Relaxed crystal structures

PtZnGa (P42/mmc), relaxed in r2SCAN:
{"group": "P4_2/mmc", "cell": {"a": 4.145, "c": 6.023}, "sites": [["Pt", "2c", 0, 0.5, 0], ["Zn", "2e", 0, 0, 0.25], ["Ga", "2f", 0.5, 0.5, 0.25]]}

PtZnGa (P63/mmc), relaxed in r2SCAN:
{"group": "P6_3/mmc", "cell": {"a": 4.365, "c": 5.403}, "sites": [["Zn", "2a", 0, 0, 0], ["Pt", "2c", "1/3", "2/3", 0.25], ["Ga", "2d", "1/3", "2/3", 0.75]]}

PtZn2Al (P63/mmc), relaxed in r2SCAN:
{"group": "P6_3/mmc", "cell": {"a": 4.22, "c": 8.014}, "sites": [["Pt", "2c", "1/3", "2/3", 0.25], ["Zn", "4f", "1/3", "2/3", 0.5763], ["Al", "2b", 0, 0, 0.25]]}

PtZn2Al (F-43m), relaxed in r2SCAN:
{"group": "F-43m", "cell": {"a": 6.104}, "sites": [["Pt", "4a", 0, 0, 0], ["Zn", "4b", 0.5, 0.5, 0.5], ["Zn", "4c", 0.25, 0.25, 0.25], ["Al", "4d", 0.75, 0.75, 0.75]]}

Sr3Pt3Zn2 (Cmcm), relaxed in r2SCAN:
{"group": "Cmcm", "cell": {"a": 4.427, "b": 11.246, "c": 14.85}, "sites": [["Sr", "4c", 0, 0.131, 0.25], ["Sr", "8f", 0, 0.4159, 0.1095], ["Pt", "4c", 0, 0.8203, 0.25], ["Pt", "8f", 0, 0.1125, 0.0392], ["Zn", "8f", 0, 0.2847, 0.5866]]}
